Relaxed structures: P-3m1 MgBr2(0001) on R-3m Ba3V2O8(0001)

9 cells of MgBr2(0001) on 4 of Ba3V2O8(0001), with [1-210] along [1-210]; the film is strained by +0.3% and +0.3% in the plane and +0.3% along its normal. The learned potential PET-MAD placed the film on the substrate, for up to three pairs of terminations. DFT then relaxed up to 6 Å on each side of the interface, with the rest of the substrate held and the rest of the film rigid, and the same atoms of each slab alone.

The interface (36 Ba, 54 Br, 27 Mg, 96 O and 24 V atoms), relaxed in r2SCAN+rVV10:
237
Lattice="11.5015 0 0 -5.7508 9.9606 0 0 0 51.2" pbc="T T F"
Ba -2.87 4.979 6.567
Ba 2.881 4.979 6.567
Ba -5.745 9.959 6.567
Ba 0.006 9.959 6.567
O 2.853 0.064 7.016
O 8.604 0.064 7.016
O 4.268 2.442 7.026
O 10.018 2.442 7.026
O 1.503 2.477 7.029
O 7.253 2.477 7.029
O -0.022 5.044 7.016
O 5.729 5.044 7.016
O 1.392 7.423 7.026
O 7.143 7.423 7.026
O -1.373 7.457 7.029
O 4.378 7.457 7.029
V 2.876 1.658 7.617
V 8.627 1.658 7.617
V 0.001 6.638 7.617
V 5.751 6.638 7.617
O 2.874 4.974 9.033
O 8.625 4.974 9.033
O -0.001 9.954 9.033
O 5.75 9.954 9.033
Ba 0.001 3.327 9.107
Ba 5.752 3.327 9.107
Ba -2.874 8.307 9.107
Ba 2.877 8.307 9.107
O 2.877 1.642 9.329
O 8.628 1.642 9.329
O 0.001 6.622 9.329
O 5.752 6.622 9.329
V 0 0 10.744
V 5.751 0 10.744
V -2.876 4.98 10.744
V 2.875 4.98 10.744
O 0 1.615 11.311
O 5.751 1.615 11.311
O -1.476 4.173 11.311
O 1.476 4.173 11.311
O 4.275 4.173 11.311
O 7.227 4.173 11.311
O -2.875 6.596 11.311
O 2.875 6.596 11.311
O -4.352 9.153 11.311
O -1.399 9.153 11.311
O 1.399 9.153 11.311
O 4.352 9.153 11.311
Ba 2.875 1.66 11.885
Ba 8.626 1.66 11.885
Ba 0 6.64 11.885
Ba 5.751 6.64 11.885
Ba 0 3.32 13.516
Ba 5.751 3.32 13.516
Ba -2.875 8.3 13.516
Ba 2.875 8.3 13.516
O 1.399 0.808 14.091
O 4.352 0.808 14.091
O 7.15 0.808 14.091
O 10.102 0.808 14.091
O 2.875 3.365 14.091
O 8.626 3.365 14.091
O -1.476 5.788 14.091
O 1.476 5.788 14.091
O 4.274 5.788 14.091
O 7.227 5.788 14.091
O 0 8.345 14.091
O 5.751 8.345 14.091
V 0 0 14.674
V 5.751 0 14.674
V -2.875 4.98 14.674
V 2.875 4.98 14.674
O 0 3.32 16.119
O 5.751 3.32 16.119
O -2.875 8.3 16.119
O 2.875 8.3 16.119
Ba 2.875 1.66 16.248
Ba 8.626 1.66 16.248
Ba 0 6.64 16.248
Ba 5.751 6.64 16.248
O 0 0 16.378
O 5.751 0 16.378
O -2.875 4.98 16.378
O 2.875 4.98 16.378
V 0 3.32 17.823
V 5.751 3.32 17.823
V -2.875 8.3 17.823
V 2.875 8.3 17.823
O -1.399 2.512 18.406
O 1.399 2.512 18.406
O 4.352 2.512 18.406
O 7.15 2.512 18.406
O 0 4.936 18.406
O 5.751 4.936 18.406
O -4.274 7.493 18.406
O -1.476 7.493 18.406
O 1.476 7.493 18.406
O 4.274 7.493 18.406
O -2.875 9.916 18.406
O 2.875 9.916 18.406
Ba 0 0 18.98
Ba 5.751 0 18.98
Ba -2.875 4.98 18.98
Ba 2.875 4.98 18.98
Ba 2.875 1.66 20.612
Ba 8.626 1.66 20.612
Ba 0 6.64 20.612
Ba 5.751 6.64 20.612
O 0 1.705 21.186
O 5.751 1.705 21.186
O -1.399 4.128 21.186
O 1.399 4.128 21.186
O 4.352 4.128 21.186
O 7.15 4.128 21.186
O -2.875 6.685 21.186
O 2.875 6.685 21.186
O -4.274 9.108 21.186
O -1.476 9.108 21.186
O 1.476 9.108 21.186
O 4.275 9.108 21.186
V -2.876 8.301 21.748
V 0.001 3.321 21.756
V 5.751 3.32 21.756
V 2.875 8.3 21.758
O 2.886 1.677 23.202
O 8.634 1.657 23.209
O 0.015 6.612 23.194
O 5.695 6.621 23.188
Ba 5.745 0.012 23.394
Ba 11.481 0.024 23.389
Ba -2.853 4.97 23.382
Ba 2.89 4.977 23.392
O -0.01 3.315 23.465
O 5.75 3.317 23.465
O -2.873 8.294 23.452
O 2.875 8.303 23.467
V 2.875 1.662 24.915
V 8.619 1.664 24.921
V 0.014 6.632 24.904
V 5.743 6.644 24.895
O 4.178 0.735 25.507
O 9.935 0.764 25.531
O 1.419 0.984 25.493
O 7.174 0.978 25.514
O 3.011 3.252 25.522
O 8.733 3.262 25.513
O 1.339 5.744 25.515
O 7.093 5.773 25.472
O -1.424 5.93 25.5
O 4.33 5.932 25.534
O 0.124 8.23 25.488
O 5.853 8.243 25.476
Ba -0.007 3.328 25.948
Ba 5.763 3.353 25.941
Ba -2.886 8.272 25.898
Ba 2.881 8.293 25.945
Br 1.19 2.025 29.131
Br 8.831 2.033 29.074
Br -0.745 5.374 29.102
Br 3.084 5.359 29.092
Br 6.911 5.37 29.099
Br 1.149 8.676 29.139
Br 5.01 8.671 29.11
Br 4.981 2.018 29.156
Br -2.661 8.692 29.247
Mg 6.94 0.94 30.625
Mg 10.735 0.936 30.594
Mg 8.834 4.24 30.571
Mg 1.172 4.261 30.601
Mg 4.995 4.266 30.613
Mg 3.089 7.561 30.613
Mg 3.078 0.956 30.709
Mg -0.728 7.548 30.684
Mg 6.889 7.553 30.666
Br -0.754 3.147 32.091
Br 3.081 3.171 32.14
Br 6.923 3.154 32.103
Br -2.671 6.436 32.127
Br 1.183 6.453 32.137
Br 4.988 6.458 32.138
Br -4.613 9.79 32.139
Br -0.727 9.791 32.149
Br 3.091 9.784 32.113
Br 1.165 2.035 35.356
Br 4.999 2.035 35.356
Br 8.833 2.035 35.356
Br -0.752 5.356 35.356
Br 3.082 5.356 35.356
Br 6.916 5.356 35.356
Br -2.668 8.676 35.356
Br 1.165 8.676 35.356
Br 4.999 8.676 35.356
Mg 3.082 0.929 36.851
Mg 6.916 0.929 36.851
Mg 10.75 0.929 36.851
Mg 1.165 4.249 36.851
Mg 4.999 4.249 36.851
Mg 8.833 4.249 36.851
Mg -0.752 7.569 36.851
Mg 3.082 7.569 36.851
Mg 6.916 7.569 36.851
Br -0.752 3.142 38.346
Br 3.082 3.142 38.346
Br 6.916 3.142 38.346
Br -2.669 6.462 38.346
Br 1.165 6.462 38.346
Br 4.999 6.462 38.346
Br -4.585 9.783 38.346
Br -0.752 9.783 38.346
Br 3.082 9.783 38.346
Br 1.168 2.031 41.632
Br 5.002 2.031 41.632
Br 8.836 2.031 41.632
Br -0.749 5.352 41.632
Br 3.085 5.352 41.632
Br 6.919 5.352 41.632
Br -2.666 8.672 41.632
Br 1.168 8.672 41.632
Br 5.002 8.672 41.632
Mg 3.084 0.922 43.127
Mg 6.918 0.922 43.127
Mg 10.752 0.922 43.127
Mg 1.167 4.242 43.127
Mg 5.001 4.242 43.127
Mg 8.834 4.242 43.127
Mg -0.75 7.563 43.127
Mg 3.084 7.563 43.127
Mg 6.918 7.563 43.127
Br -0.749 3.139 44.628
Br 3.084 3.139 44.628
Br 6.918 3.139 44.628
Br -2.666 6.459 44.628
Br 1.167 6.459 44.628
Br 5.001 6.459 44.628
Br -4.583 9.779 44.628
Br -0.749 9.779 44.628
Br 3.084 9.779 44.628

The strained slab of P-3m1 MgBr2(0001) alone (54 Br and 27 Mg atoms), relaxed in r2SCAN+rVV10:
81
Lattice="11.5015 0 0 -5.7508 9.9606 0 0 0 28.8" pbc="T T F"
Br 1.174 2.039 6.657
Br 5.004 2.04 6.658
Br 8.838 2.038 6.66
Br -0.747 5.361 6.657
Br 3.086 5.358 6.657
Br 6.923 5.359 6.659
Br -2.662 8.68 6.658
Br 1.171 8.678 6.657
Br 5.006 8.678 6.659
Mg 3.087 0.934 8.16
Mg 6.92 0.932 8.16
Mg 10.757 0.934 8.16
Mg 1.168 4.254 8.159
Mg 5.002 4.255 8.159
Mg 8.838 4.255 8.16
Mg -0.747 7.573 8.16
Mg 3.086 7.573 8.158
Mg 6.921 7.575 8.159
Br 6.922 3.145 9.649
Br -0.746 3.146 9.654
Br 3.087 3.146 9.652
Br -2.662 6.467 9.652
Br 1.171 6.465 9.653
Br 5.005 6.467 9.651
Br -4.575 9.784 9.653
Br -0.746 9.784 9.653
Br 3.09 9.785 9.651
Br 1.17 2.036 12.871
Br 5.004 2.036 12.871
Br 8.838 2.036 12.871
Br -0.747 5.356 12.871
Br 3.087 5.356 12.871
Br 6.921 5.356 12.871
Br -2.664 8.676 12.871
Br 1.17 8.676 12.871
Br 5.004 8.676 12.871
Mg 3.087 0.929 14.366
Mg 6.921 0.929 14.366
Mg 10.755 0.929 14.366
Mg 1.17 4.25 14.366
Mg 5.004 4.25 14.366
Mg 8.838 4.25 14.366
Mg -0.747 7.57 14.366
Mg 3.087 7.57 14.366
Mg 6.921 7.57 14.366
Br -0.747 3.143 15.861
Br 3.087 3.143 15.861
Br 6.921 3.143 15.861
Br -2.664 6.463 15.861
Br 1.17 6.463 15.861
Br 5.004 6.463 15.861
Br -4.581 9.783 15.861
Br -0.747 9.783 15.861
Br 3.087 9.783 15.861
Br 1.173 2.032 19.148
Br 5.007 2.032 19.148
Br 8.841 2.032 19.148
Br -0.744 5.352 19.148
Br 3.09 5.352 19.148
Br 6.924 5.352 19.148
Br -2.661 8.673 19.148
Br 1.173 8.673 19.148
Br 5.007 8.673 19.148
Mg 3.089 0.923 20.642
Mg 6.922 0.923 20.642
Mg 10.756 0.923 20.642
Mg 1.172 4.243 20.642
Mg 5.005 4.243 20.642
Mg 8.839 4.243 20.642
Mg -0.745 7.564 20.642
Mg 3.089 7.564 20.642
Mg 6.922 7.564 20.642
Br -0.745 3.14 22.143
Br 3.089 3.14 22.143
Br 6.923 3.14 22.143
Br -2.662 6.46 22.143
Br 1.172 6.46 22.143
Br 5.006 6.46 22.143
Br -4.579 9.78 22.143
Br -0.745 9.78 22.143
Br 3.089 9.78 22.143
